Relaxed structures: Fm-3m Au(111) on P-3m1 CaO2H2(0001)

13 cells of Au(111) on 9 of CaO2H2(0001), with [4-1-3] along [11-20]; the film is strained by +2.2% and +2.2% in the plane and −2.9% along its normal. The learned potential PET-MAD placed the film on the substrate, for up to three pairs of terminations. DFT then relaxed up to 6 Å on each side of the interface, with the rest of the substrate held and the rest of the film rigid, and the same atoms of each slab alone.

The interface (Au65Ca36H72O72), relaxed in r2SCAN+rVV10:
245
Lattice="10.7178 0 0 -5.3589 9.2819 0 0 0 43.2" pbc="T T F"
H 1.795 1.021 6.585
H 5.367 1.021 6.585
H 8.94 1.021 6.585
H 0.008 4.114 6.585
H 3.581 4.114 6.585
H 7.153 4.114 6.585
H -1.778 7.208 6.585
H 1.795 7.208 6.585
H 5.367 7.208 6.585
O 1.79 1.023 7.543
O 5.363 1.023 7.543
O 8.935 1.023 7.543
O 0.004 4.117 7.543
O 3.577 4.117 7.543
O 7.149 4.117 7.543
O -1.782 7.21 7.543
O 1.79 7.21 7.543
O 5.363 7.21 7.543
Ca -1.781 3.085 8.676
Ca 1.791 3.085 8.676
Ca 5.364 3.085 8.676
Ca -3.567 6.179 8.676
Ca 0.005 6.179 8.676
Ca 3.578 6.179 8.676
Ca -5.354 9.273 8.676
Ca -1.781 9.273 8.676
Ca 1.791 9.273 8.676
O 0.005 2.055 9.827
O 3.578 2.055 9.827
O 7.151 2.055 9.827
O -1.781 5.149 9.827
O 1.792 5.149 9.827
O 5.364 5.149 9.827
O -3.567 8.243 9.827
O 0.005 8.243 9.827
O 3.578 8.243 9.827
H 0 2.052 10.788
H 3.573 2.052 10.788
H 7.145 2.052 10.788
H -1.786 5.146 10.788
H 1.786 5.146 10.788
H 5.359 5.146 10.788
H -3.573 8.24 10.788
H 0 8.24 10.788
H 3.573 8.24 10.788
H 1.784 1.031 11.368
H 5.357 1.031 11.368
H 8.929 1.031 11.368
H -0.002 4.125 11.368
H 3.57 4.125 11.368
H 7.143 4.125 11.368
H -1.789 7.219 11.368
H 1.784 7.219 11.368
H 5.357 7.219 11.368
O 1.786 1.031 12.329
O 5.359 1.031 12.329
O 8.931 1.031 12.329
O 0 4.125 12.329
O 3.573 4.125 12.329
O 7.145 4.125 12.329
O -1.786 7.219 12.329
O 1.786 7.219 12.329
O 5.359 7.219 12.329
Ca 0 0 13.478
Ca 3.573 0 13.478
Ca 7.145 0 13.478
Ca -1.786 3.094 13.478
Ca 1.786 3.094 13.478
Ca 5.359 3.094 13.478
Ca -3.573 6.188 13.478
Ca 0 6.188 13.478
Ca 3.573 6.188 13.478
O 0 2.063 14.627
O 3.573 2.063 14.627
O 7.145 2.063 14.627
O -1.786 5.157 14.627
O 1.786 5.157 14.627
O 5.359 5.157 14.627
O -3.573 8.251 14.627
O 0 8.251 14.627
O 3.573 8.251 14.627
H 0 2.063 15.594
H 3.573 2.063 15.594
H 7.145 2.063 15.594
H -1.786 5.157 15.594
H 1.786 5.157 15.594
H 5.359 5.157 15.594
H -3.573 8.251 15.594
H 0 8.251 15.594
H 3.573 8.251 15.594
H 1.786 1.031 16.091
H 5.359 1.031 16.091
H 8.931 1.031 16.091
H 0 4.125 16.091
H 3.573 4.125 16.091
H 7.145 4.125 16.091
H -1.786 7.219 16.091
H 1.786 7.219 16.091
H 5.359 7.219 16.091
O 1.786 1.031 17.058
O 5.359 1.031 17.058
O 8.931 1.031 17.058
O 0 4.125 17.058
O 3.573 4.125 17.058
O 7.145 4.125 17.058
O -1.786 7.219 17.058
O 1.786 7.219 17.058
O 5.359 7.219 17.058
Ca 0 0 18.207
Ca 3.573 0 18.207
Ca 7.145 0 18.207
Ca -1.786 3.094 18.207
Ca 1.786 3.094 18.207
Ca 5.359 3.094 18.207
Ca -3.573 6.188 18.207
Ca 0 6.188 18.207
Ca 3.573 6.188 18.207
O 0 2.063 19.357
O 3.573 2.063 19.357
O 7.145 2.063 19.357
O -1.786 5.157 19.357
O 1.786 5.157 19.357
O 5.359 5.157 19.357
O -3.573 8.251 19.357
O 0 8.251 19.357
O 3.573 8.251 19.357
H -0.012 2.066 20.32
H 3.59 2.051 20.32
H 7.153 2.07 20.32
H -1.786 5.143 20.32
H 1.797 5.177 20.32
H 5.334 5.16 20.32
H -0.023 8.242 20.32
H 3.581 8.23 20.32
H -3.57 8.273 20.32
H 5.37 1.009 20.921
H 8.913 0.992 20.888
H 1.796 1.059 20.921
H 0.039 4.137 20.886
H 3.557 4.113 20.899
H 7.11 4.16 20.886
H -1.818 7.221 20.919
H 1.773 7.245 20.9
H 5.375 7.225 20.899
O 0.011 4.129 21.849
O 7.137 4.145 21.849
O 1.789 1.04 21.884
O 5.353 1.028 21.885
O 8.916 1.025 21.852
O 3.574 4.133 21.863
O -1.797 7.232 21.882
O 1.781 7.221 21.863
O 5.351 7.23 21.863
Ca 10.704 0.015 23.008
Ca -1.79 3.1 22.96
Ca 1.79 3.102 23.029
Ca 5.368 3.104 23.006
Ca -0.008 6.181 23.005
Ca 3.569 6.194 23.005
Ca 7.136 6.199 23.026
Ca 1.779 9.28 23.031
Ca 3.567 0.006 23.058
O -0.02 2.079 24.132
O 3.582 2.085 24.14
O 7.158 2.079 24.133
O -1.791 5.146 24.131
O 1.785 5.17 24.146
O 5.349 5.162 24.145
O 0.001 8.237 24.143
O -3.597 8.259 24.142
O 3.574 8.251 24.148
H 7.277 2.06 25.089
H -0.075 2.19 25.088
H 3.718 2.191 25.09
H -1.87 5.041 25.086
H 1.81 5.171 25.109
H 5.326 5.188 25.108
H 0.006 8.05 25.09
H 3.548 8.218 25.11
H -3.77 8.318 25.089
Au 8.097 0.274 27.248
Au 8.924 3.104 27.242
Au 1.076 3.805 27.249
Au 3.945 4.534 27.249
Au 6.883 5.24 27.249
Au 1.929 6.709 27.247
Au 4.822 7.364 27.249
Au 0.259 0.918 27.256
Au 3.112 1.662 27.293
Au 6.006 2.426 27.256
Au -0.926 5.973 27.254
Au -2.992 8.073 27.291
Au -0.135 8.867 27.29
Au 3.571 0.003 29.576
Au 6.466 0.738 29.563
Au 9.342 1.433 29.555
Au 1.488 2.145 29.563
Au 4.382 2.868 29.559
Au 7.283 3.573 29.555
Au -0.553 4.287 29.554
Au 2.324 5.008 29.551
Au 5.218 5.707 29.552
Au -2.602 6.41 29.562
Au 0.283 7.151 29.557
Au 3.165 7.864 29.552
Au -4.674 8.557 29.559
Au 1.934 0.493 31.831
Au 4.82 1.207 31.831
Au 7.705 1.921 31.831
Au -0.127 2.635 31.831
Au 2.759 3.349 31.831
Au 5.644 4.063 31.831
Au -2.188 4.777 31.831
Au 0.697 5.491 31.831
Au 3.583 6.205 31.831
Au 6.469 6.919 31.831
Au -1.364 7.633 31.831
Au 1.522 8.347 31.831
Au 4.408 9.061 31.831
Au 8.121 0.253 34.125
Au 0.289 0.967 34.125
Au 3.175 1.681 34.125
Au 6.06 2.395 34.125
Au -1.772 3.109 34.125
Au 1.114 3.823 34.125
Au 3.999 4.537 34.125
Au 6.885 5.251 34.125
Au -0.947 5.965 34.125
Au 1.938 6.679 34.125
Au 4.824 7.393 34.125
Au -3.009 8.107 34.125
Au -0.123 8.821 34.125
Au 3.587 0.016 36.47
Au 6.473 0.73 36.47
Au 9.359 1.444 36.47
Au 1.526 2.158 36.47
Au 4.412 2.872 36.47
Au 7.298 3.586 36.47
Au -0.535 4.3 36.47
Au 2.351 5.014 36.47
Au 5.236 5.728 36.47
Au -2.596 6.442 36.47
Au 0.29 7.156 36.47
Au 3.175 7.87 36.47
Au -4.657 8.584 36.47

The strained slab of Fm-3m Au(111) alone (Au65), relaxed in r2SCAN+rVV10:
65
Lattice="10.7178 0 0 -5.3589 9.2819 0 0 0 22.4" pbc="T T F"
Au 8.1 0.251 6.612
Au 0.267 0.965 6.612
Au 3.152 1.682 6.613
Au 6.039 2.393 6.612
Au -1.794 3.108 6.612
Au 1.09 3.823 6.612
Au 3.976 4.537 6.612
Au 6.862 5.248 6.612
Au -0.971 5.966 6.612
Au 1.917 6.677 6.612
Au 4.803 7.39 6.611
Au -3.03 8.106 6.612
Au -0.144 8.82 6.612
Au 3.563 0.009 8.919
Au 6.449 0.722 8.919
Au 9.334 1.437 8.919
Au 1.502 2.15 8.919
Au 4.388 2.864 8.919
Au 7.273 3.578 8.92
Au -0.56 4.293 8.919
Au 2.326 5.005 8.919
Au 5.212 5.72 8.92
Au -2.621 6.434 8.919
Au 0.265 7.148 8.919
Au 3.151 7.862 8.919
Au -4.682 8.576 8.919
Au 1.917 0.492 11.199
Au 4.802 1.206 11.199
Au 7.688 1.92 11.199
Au -0.144 2.634 11.199
Au 2.741 3.348 11.199
Au 5.627 4.062 11.199
Au -2.205 4.776 11.199
Au 0.68 5.49 11.199
Au 3.566 6.204 11.199
Au 6.451 6.918 11.199
Au -1.381 7.632 11.199
Au 1.505 8.346 11.199
Au 4.39 9.06 11.199
Au 8.104 0.252 13.493
Au 0.272 0.966 13.493
Au 3.158 1.68 13.493
Au 6.043 2.394 13.493
Au -1.789 3.108 13.493
Au 1.096 3.822 13.493
Au 3.982 4.536 13.493
Au 6.867 5.25 13.493
Au -0.965 5.964 13.493
Au 1.921 6.678 13.493
Au 4.806 7.392 13.493
Au -3.026 8.106 13.493
Au -0.14 8.82 13.493
Au 3.57 0.015 15.837
Au 6.456 0.729 15.837
Au 9.341 1.443 15.837
Au 1.509 2.157 15.837
Au 4.394 2.871 15.837
Au 7.28 3.585 15.837
Au -0.552 4.299 15.837
Au 2.333 5.013 15.837
Au 5.219 5.727 15.837
Au -2.613 6.441 15.837
Au 0.272 7.155 15.837
Au 3.158 7.869 15.837
Au -4.674 8.583 15.837
